Relaxed structures from a DFT study of these cases:
- a parallel bilayer of BN in Ab Bc stacking; under a vertical pressure of 4 GPa, sites lettered from the bottom, anions in capitals
- a parallel bilayer of BN midway between Ab Bc and Ab Ca stacking; under a vertical pressure of 4 GPa, sites lettered from the bottom, anions in capitals
- a parallel bilayer of BN in Ab Ab stacking; under a vertical pressure of 4 GPa, sites lettered from the bottom, anions in capitals
- a parallel bilayer of BN sliding from Ab Bc to Ab Ca stacking; under a vertical pressure of 4 GPa, sites lettered from the bottom, anions in capitals
- a parallel bilayer of BN with its upper layer shifted 1/6 of the cell's long diagonal from Ab Ab stacking; under a vertical pressure of 4 GPa, sites lettered from the bottom, anions in capitals
- a parallel bilayer of BN with its upper layer shifted 5/12 of the cell's long diagonal from Ab Ab stacking; under a vertical pressure of 4 GPa, sites lettered from the bottom, anions in capitals

They can include metastable forms, forms that only their symmetry keeps from distorting, and reference structures, such as a clean host or a free molecule. Many lattices were held, and may come from another functional.

A free-standing sheet (2 B and 2 N atoms), relaxed in r2SCAN+rVV10 under a vertical pressure of 4 GPa:
4
Lattice="2.1632 -1.2489 0 2.1632 1.2489 0 0 0 18" pbc="T T F"
N 0 0 7.353
B 1.442 0 7.354
N 0 0 10.647
B 1.442 0 10.646

A free-standing sheet (2 B and 2 N atoms), relaxed in r2SCAN+rVV10 with the layers' lateral shift held under a vertical pressure of 4 GPa:
4
Lattice="2.1632 -1.2489 0 2.1632 1.2489 0 0 0 18" pbc="T T F"
B 1.443 0 7.415
N 4.326 0 7.413
N 0.722 0 10.587
B 2.163 0 10.586

A free-standing sheet (2 B and 2 N atoms), relaxed in r2SCAN+rVV10 under a vertical pressure of 4 GPa:
4
Lattice="2.1632 -1.2489 0 2.1632 1.2489 0 0 0 18" pbc="T T F"
N 0 0 7.474
B 1.442 0 7.477
N 1.442 0 10.525
B 2.884 0 10.524

A free-standing sheet (2 B and 2 N atoms), relaxed in r2SCAN+rVV10 with the layers' lateral shift held under a vertical pressure of 4 GPa:
4
Lattice="2.1632 -1.2489 0 2.1632 1.2489 0 0 0 18" pbc="T T F"
N 0 0 7.465
B 1.442 0 7.467
N 1.802 0 10.534
B 3.245 0 10.533

A free-standing sheet (2 B and 2 N atoms), relaxed in r2SCAN+rVV10 with the layers' lateral shift held under a vertical pressure of 4 GPa:
4
Lattice="2.1632 -1.2489 0 2.1632 1.2489 0 0 0 18" pbc="T T F"
N 0 0 7.458
B 1.442 0 7.46
N 2.163 0 10.542
B 3.606 0 10.54

A free-standing sheet (1 B and 1 N atoms), relaxed in r2SCAN+rVV10:
2
Lattice="2.1481 -1.2489 0 2.1481 1.2489 0 0 0 14" pbc="T T F"
B 1.433 0 7
N 4.295 0 7

A free-standing sheet (1 B and 1 N atoms), relaxed in r2SCAN+rVV10:
2
Lattice="2.1784 -1.2489 0 2.1784 1.2489 0 0 0 14" pbc="T T F"
N 0.001 0 7
B 1.451 0 7

A free-standing sheet (2 B and 2 N atoms), relaxed in rev-vdW-DF2 under a vertical pressure of 4 GPa:
4
Lattice="2.1726 -1.2544 0 2.1726 1.2544 0 0 0 18" pbc="T T F"
N 0 0 7.361
B 1.448 0 7.362
N 0 0 10.639
B 1.448 0 10.638

A free-standing sheet (2 B and 2 N atoms), relaxed in rev-vdW-DF2 with the layers' lateral shift held under a vertical pressure of 4 GPa:
4
Lattice="2.1726 -1.2544 0 2.1726 1.2544 0 0 0 18" pbc="T T F"
B 1.449 0 7.423
N 4.345 0 7.422
N 0.725 0 10.578
B 2.172 0 10.577

A free-standing sheet (2 B and 2 N atoms), relaxed in rev-vdW-DF2 under a vertical pressure of 4 GPa:
4
Lattice="2.1726 -1.2544 0 2.1726 1.2544 0 0 0 18" pbc="T T F"
N 0 0 7.483
B 1.448 0 7.485
N 1.448 0 10.516
B 2.897 0 10.515

A free-standing sheet (2 B and 2 N atoms), relaxed in rev-vdW-DF2 with the layers' lateral shift held under a vertical pressure of 4 GPa:
4
Lattice="2.1726 -1.2544 0 2.1726 1.2544 0 0 0 18" pbc="T T F"
N 0 0 7.475
B 1.448 0 7.476
N 1.81 0 10.525
B 3.259 0 10.524

A free-standing sheet (2 B and 2 N atoms), relaxed in rev-vdW-DF2 with the layers' lateral shift held under a vertical pressure of 4 GPa:
4
Lattice="2.1726 -1.2544 0 2.1726 1.2544 0 0 0 18" pbc="T T F"
N 0 0 7.467
B 1.449 0 7.469
N 2.172 0 10.533
B 3.621 0 10.531

A free-standing sheet (1 B and 1 N atoms), relaxed in rev-vdW-DF2:
2
Lattice="2.1574 -1.2544 0 2.1574 1.2544 0 0 0 14" pbc="T T F"
B 1.439 0 7
N 4.314 0 7

A free-standing sheet (1 B and 1 N atoms), relaxed in rev-vdW-DF2:
2
Lattice="2.1878 -1.2544 0 2.1878 1.2544 0 0 0 14" pbc="T T F"
N 0.001 0 7
B 1.458 0 7

A free-standing sheet (2 B and 2 N atoms), relaxed in optB86b-vdW under a vertical pressure of 4 GPa:
4
Lattice="2.1739 -1.2551 0 2.1739 1.2551 0 0 0 18" pbc="T T F"
N 0 0 7.365
B 1.449 0 7.366
N 0 0 10.635
B 1.449 0 10.634

A free-standing sheet (2 B and 2 N atoms), relaxed in optB86b-vdW with the layers' lateral shift held under a vertical pressure of 4 GPa:
4
Lattice="2.1739 -1.2551 0 2.1739 1.2551 0 0 0 18" pbc="T T F"
B 1.45 0 7.427
N 4.347 0 7.426
N 0.725 0 10.574
B 2.173 0 10.573

A free-standing sheet (2 B and 2 N atoms), relaxed in optB86b-vdW under a vertical pressure of 4 GPa:
4
Lattice="2.1739 -1.2551 0 2.1739 1.2551 0 0 0 18" pbc="T T F"
N 0 0 7.488
B 1.449 0 7.49
N 1.449 0 10.511
B 2.899 0 10.511

A free-standing sheet (2 B and 2 N atoms), relaxed in optB86b-vdW with the layers' lateral shift held under a vertical pressure of 4 GPa:
4
Lattice="2.1739 -1.2551 0 2.1739 1.2551 0 0 0 18" pbc="T T F"
N 0 0 7.479
B 1.449 0 7.481
N 1.811 0 10.52
B 3.261 0 10.52

A free-standing sheet (2 B and 2 N atoms), relaxed in optB86b-vdW with the layers' lateral shift held under a vertical pressure of 4 GPa:
4
Lattice="2.1739 -1.2551 0 2.1739 1.2551 0 0 0 18" pbc="T T F"
N 0 0 7.472
B 1.449 0 7.473
N 2.174 0 10.528
B 3.623 0 10.527

A free-standing sheet (1 B and 1 N atoms), relaxed in optB86b-vdW:
2
Lattice="2.1587 -1.2551 0 2.1587 1.2551 0 0 0 14" pbc="T T F"
B 1.44 0 7
N 4.316 0 7

A free-standing sheet (1 B and 1 N atoms), relaxed in optB86b-vdW:
2
Lattice="2.1891 -1.2551 0 2.1891 1.2551 0 0 0 14" pbc="T T F"
N 0.001 0 7
B 1.458 0 7

A free-standing sheet (2 B and 2 N atoms), relaxed in LDA under a vertical pressure of 4 GPa:
4
Lattice="2.156 -1.2447 0 2.156 1.2447 0 0 0 18" pbc="T T F"
N 0 0 7.376
B 1.437 0 7.378
N 0 0 10.624
B 1.437 0 10.622

A free-standing sheet (2 B and 2 N atoms), relaxed in LDA with the layers' lateral shift held under a vertical pressure of 4 GPa:
4
Lattice="2.156 -1.2447 0 2.156 1.2447 0 0 0 18" pbc="T T F"
B 1.438 0 7.446
N 4.311 0 7.444
N 0.719 0 10.556
B 2.155 0 10.554

A free-standing sheet (2 B and 2 N atoms), relaxed in LDA under a vertical pressure of 4 GPa:
4
Lattice="2.156 -1.2447 0 2.156 1.2447 0 0 0 18" pbc="T T F"
N 0 0 7.514
B 1.437 0 7.517
N 1.437 0 10.485
B 2.875 0 10.484

A free-standing sheet (2 B and 2 N atoms), relaxed in LDA with the layers' lateral shift held under a vertical pressure of 4 GPa:
4
Lattice="2.156 -1.2447 0 2.156 1.2447 0 0 0 18" pbc="T T F"
N 0 0 7.504
B 1.437 0 7.507
N 1.796 0 10.496
B 3.234 0 10.494

A free-standing sheet (2 B and 2 N atoms), relaxed in LDA with the layers' lateral shift held under a vertical pressure of 4 GPa:
4
Lattice="2.156 -1.2447 0 2.156 1.2447 0 0 0 18" pbc="T T F"
N 0 0 7.496
B 1.438 0 7.498
N 2.156 0 10.504
B 3.593 0 10.502

A free-standing sheet (1 B and 1 N atoms), relaxed in LDA:
2
Lattice="2.1409 -1.2447 0 2.1409 1.2447 0 0 0 14" pbc="T T F"
B 1.428 0 7
N 4.281 0 7

A free-standing sheet (1 B and 1 N atoms), relaxed in LDA:
2
Lattice="2.1711 -1.2447 0 2.1711 1.2447 0 0 0 14" pbc="T T F"
N 0.001 0 7
B 1.446 0 7

A free-standing sheet (2 B and 2 N atoms), relaxed in r2SCAN+rVV10 with the layers' lateral shift held under a vertical pressure of 4 GPa:
4
Lattice="2.1632 -1.2489 0 2.1632 1.2489 0 0 0 18" pbc="T T F"
N 2.163 -1.248 7.44
B 1.442 0 7.442
N 2.163 0.312 10.56
B 3.606 0.313 10.558
